Relaxed structures from a DFT study of a single Au adatom on two layers of pseudomorphic Au on Ru(0001)

They can include metastable forms and reference structures, such as a clean host or a free molecule. Learned potentials proposed many of the starting structures, and made any amorphous part.

A clean slab (Au32Ru48), relaxed in r2SCAN+rVV10 with the first 32 atoms held:
80
Lattice="10.7864 0 0 5.3932 9.3413 0 0 0 24" pbc="T T F"
Ru 0 0 2
Ru 2.697 0 2
Ru 5.393 0 2
Ru 8.09 0 2
Ru 1.348 2.335 2
Ru 4.045 2.335 2
Ru 6.742 2.335 2
Ru 9.438 2.335 2
Ru 2.697 4.671 2
Ru 5.393 4.671 2
Ru 8.09 4.671 2
Ru 10.786 4.671 2
Ru 4.045 7.006 2
Ru 6.742 7.006 2
Ru 9.438 7.006 2
Ru 12.135 7.006 2
Ru 2.697 1.557 4.127
Ru 5.393 1.557 4.127
Ru 8.09 1.557 4.127
Ru 10.786 1.557 4.127
Ru 4.045 3.892 4.127
Ru 6.742 3.892 4.127
Ru 9.438 3.892 4.127
Ru 12.135 3.892 4.127
Ru 5.393 6.228 4.127
Ru 8.09 6.228 4.127
Ru 10.786 6.228 4.127
Ru 13.483 6.228 4.127
Ru 6.742 8.563 4.127
Ru 9.438 8.563 4.127
Ru 12.135 8.563 4.127
Ru 14.831 8.563 4.127
Ru 0 0 6.168
Ru 2.697 0 6.168
Ru 5.393 0 6.168
Ru 8.09 0 6.168
Ru 1.348 2.335 6.168
Ru 4.045 2.335 6.168
Ru 6.742 2.335 6.168
Ru 9.438 2.335 6.168
Ru 2.697 4.671 6.168
Ru 5.393 4.671 6.168
Ru 8.09 4.671 6.168
Ru 10.786 4.671 6.168
Ru 4.045 7.006 6.168
Ru 6.742 7.006 6.168
Ru 9.438 7.006 6.168
Ru 12.135 7.006 6.168
Au 2.697 1.557 8.621
Au 5.393 1.557 8.621
Au 8.09 1.557 8.621
Au 10.786 1.557 8.621
Au 4.045 3.892 8.621
Au 6.742 3.892 8.621
Au 9.438 3.892 8.621
Au 12.135 3.892 8.621
Au 5.393 6.228 8.621
Au 8.09 6.228 8.621
Au 10.786 6.228 8.621
Au 13.483 6.228 8.621
Au 6.742 8.563 8.621
Au 9.438 8.563 8.621
Au 12.135 8.563 8.621
Au 14.831 8.563 8.621
Au 0 0 11.325
Au 2.697 0 11.325
Au 5.393 0 11.325
Au 8.09 0 11.325
Au 1.348 2.335 11.325
Au 4.045 2.335 11.325
Au 6.742 2.335 11.325
Au 9.438 2.335 11.325
Au 2.697 4.671 11.325
Au 5.393 4.671 11.325
Au 8.09 4.671 11.325
Au 10.786 4.671 11.325
Au 4.045 7.006 11.325
Au 6.742 7.006 11.325
Au 9.438 7.006 11.325
Au 12.135 7.006 11.325

A clean slab (Au32Ru48), relaxed in PBEsol with the first 32 atoms held:
80
Lattice="10.7644 0 0 5.3822 9.3222 0 0 0 23.951" pbc="T T F"
Ru 0 0 1.996
Ru 2.691 0 1.996
Ru 5.382 0 1.996
Ru 8.073 0 1.996
Ru 1.345 2.33 1.996
Ru 4.037 2.33 1.996
Ru 6.728 2.33 1.996
Ru 9.419 2.33 1.996
Ru 2.691 4.661 1.996
Ru 5.382 4.661 1.996
Ru 8.073 4.661 1.996
Ru 10.764 4.661 1.996
Ru 4.037 6.992 1.996
Ru 6.728 6.992 1.996
Ru 9.419 6.992 1.996
Ru 12.11 6.992 1.996
Ru 2.691 1.554 4.118
Ru 5.382 1.554 4.118
Ru 8.073 1.554 4.118
Ru 10.764 1.554 4.118
Ru 4.037 3.884 4.118
Ru 6.728 3.884 4.118
Ru 9.419 3.884 4.118
Ru 12.11 3.884 4.118
Ru 5.382 6.215 4.118
Ru 8.073 6.215 4.118
Ru 10.764 6.215 4.118
Ru 13.456 6.215 4.118
Ru 6.728 8.545 4.118
Ru 9.419 8.545 4.118
Ru 12.11 8.545 4.118
Ru 14.801 8.545 4.118
Ru 0 0 6.159
Ru 2.691 0 6.159
Ru 5.382 0 6.159
Ru 8.073 0 6.159
Ru 1.345 2.33 6.159
Ru 4.037 2.33 6.159
Ru 6.728 2.33 6.159
Ru 9.419 2.33 6.159
Ru 2.691 4.661 6.159
Ru 5.382 4.661 6.159
Ru 8.073 4.661 6.159
Ru 10.764 4.661 6.159
Ru 4.037 6.992 6.159
Ru 6.728 6.992 6.159
Ru 9.419 6.992 6.159
Ru 12.11 6.992 6.159
Au 2.691 1.554 8.588
Au 5.382 1.554 8.588
Au 8.073 1.554 8.588
Au 10.764 1.554 8.588
Au 4.037 3.884 8.588
Au 6.728 3.884 8.588
Au 9.419 3.884 8.588
Au 12.11 3.884 8.588
Au 5.382 6.215 8.588
Au 8.073 6.215 8.588
Au 10.764 6.215 8.588
Au 13.456 6.215 8.588
Au 6.728 8.545 8.588
Au 9.419 8.545 8.588
Au 12.11 8.545 8.588
Au 14.801 8.545 8.588
Au 0 0 11.243
Au 2.691 0 11.243
Au 5.382 0 11.243
Au 8.073 0 11.243
Au 1.345 2.33 11.243
Au 4.037 2.33 11.243
Au 6.728 2.33 11.243
Au 9.419 2.33 11.243
Au 2.691 4.661 11.243
Au 5.382 4.661 11.243
Au 8.073 4.661 11.243
Au 10.764 4.661 11.243
Au 4.037 6.992 11.243
Au 6.728 6.992 11.243
Au 9.419 6.992 11.243
Au 12.11 6.992 11.243

A clean slab (Au32Ru48), relaxed in RPBE with the first 32 atoms held:
80
Lattice="10.9376 0 0 5.4688 9.4723 0 0 0 24.3365" pbc="T T F"
Ru 0 0 2.028
Ru 2.734 0 2.028
Ru 5.469 0 2.028
Ru 8.203 0 2.028
Ru 1.367 2.368 2.028
Ru 4.102 2.368 2.028
Ru 6.836 2.368 2.028
Ru 9.57 2.368 2.028
Ru 2.734 4.736 2.028
Ru 5.469 4.736 2.028
Ru 8.203 4.736 2.028
Ru 10.938 4.736 2.028
Ru 4.102 7.104 2.028
Ru 6.836 7.104 2.028
Ru 9.57 7.104 2.028
Ru 12.305 7.104 2.028
Ru 2.734 1.579 4.184
Ru 5.469 1.579 4.184
Ru 8.203 1.579 4.184
Ru 10.938 1.579 4.184
Ru 4.102 3.947 4.184
Ru 6.836 3.947 4.184
Ru 9.57 3.947 4.184
Ru 12.305 3.947 4.184
Ru 5.469 6.315 4.184
Ru 8.203 6.315 4.184
Ru 10.938 6.315 4.184
Ru 13.672 6.315 4.184
Ru 6.836 8.683 4.184
Ru 9.57 8.683 4.184
Ru 12.305 8.683 4.184
Ru 15.039 8.683 4.184
Ru 0 0 6.25
Ru 2.734 0 6.25
Ru 5.469 0 6.25
Ru 8.203 0 6.25
Ru 1.367 2.368 6.25
Ru 4.102 2.368 6.25
Ru 6.836 2.368 6.25
Ru 9.57 2.368 6.25
Ru 2.734 4.736 6.25
Ru 5.469 4.736 6.25
Ru 8.203 4.736 6.25
Ru 10.938 4.736 6.25
Ru 4.102 7.104 6.25
Ru 6.836 7.104 6.25
Ru 9.57 7.104 6.25
Ru 12.305 7.104 6.25
Au 2.734 1.579 8.759
Au 5.469 1.579 8.759
Au 8.203 1.579 8.759
Au 10.938 1.579 8.759
Au 4.102 3.947 8.759
Au 6.836 3.947 8.759
Au 9.57 3.947 8.759
Au 12.305 3.947 8.759
Au 5.469 6.315 8.759
Au 8.203 6.315 8.759
Au 10.938 6.315 8.759
Au 13.672 6.315 8.759
Au 6.836 8.683 8.759
Au 9.57 8.683 8.759
Au 12.305 8.683 8.759
Au 15.039 8.683 8.759
Au 0 0 11.612
Au 2.734 0 11.612
Au 5.469 0 11.612
Au 8.203 0 11.612
Au 1.367 2.368 11.612
Au 4.102 2.368 11.612
Au 6.836 2.368 11.612
Au 9.57 2.368 11.612
Au 2.734 4.736 11.612
Au 5.469 4.736 11.612
Au 8.203 4.736 11.612
Au 10.938 4.736 11.612
Au 4.102 7.104 11.612
Au 6.836 7.104 11.612
Au 9.57 7.104 11.612
Au 12.305 7.104 11.612
